Relaxed crystal structures

TiW (Fd-3m), relaxed in r2SCAN:
{"group": "Fd-3m", "origin": 2, "cell": {"a": 6.366}, "sites": [["Ti", "8a", 0.125, 0.125, 0.125], ["W", "8b", 0.375, 0.375, 0.375]]}

LiCu (Fd-3m), relaxed in r2SCAN:
{"group": "Fd-3m", "origin": 2, "cell": {"a": 5.85}, "sites": [["Li", "8a", 0.125, 0.125, 0.125], ["Cu", "8b", 0.375, 0.375, 0.375]]}

LiIn (Fd-3m), relaxed in r2SCAN:
{"group": "Fd-3m", "origin": 2, "cell": {"a": 6.827}, "sites": [["Li", "8a", 0.125, 0.125, 0.125], ["In", "8b", 0.375, 0.375, 0.375]]}

LiIn (Fd-3m), relaxed in PBEsol:
{"group": "Fd-3m", "origin": 2, "cell": {"a": 6.779}, "sites": [["Li", "8a", 0.125, 0.125, 0.125], ["In", "8b", 0.375, 0.375, 0.375]]}

NaIn (Fd-3m), relaxed in r2SCAN:
{"group": "Fd-3m", "origin": 2, "cell": {"a": 7.322}, "sites": [["Na", "8a", 0.125, 0.125, 0.125], ["In", "8b", 0.375, 0.375, 0.375]]}

NaTl (Fd-3m), relaxed in r2SCAN:
{"group": "Fd-3m", "origin": 2, "cell": {"a": 7.489}, "sites": [["Na", "8a", 0.125, 0.125, 0.125], ["Tl", "8b", 0.375, 0.375, 0.375]]}

NaCd (Fd-3m), relaxed in r2SCAN:
{"group": "Fd-3m", "origin": 2, "cell": {"a": 7.264}, "sites": [["Na", "8a", 0.125, 0.125, 0.125], ["Cd", "8b", 0.375, 0.375, 0.375]]}
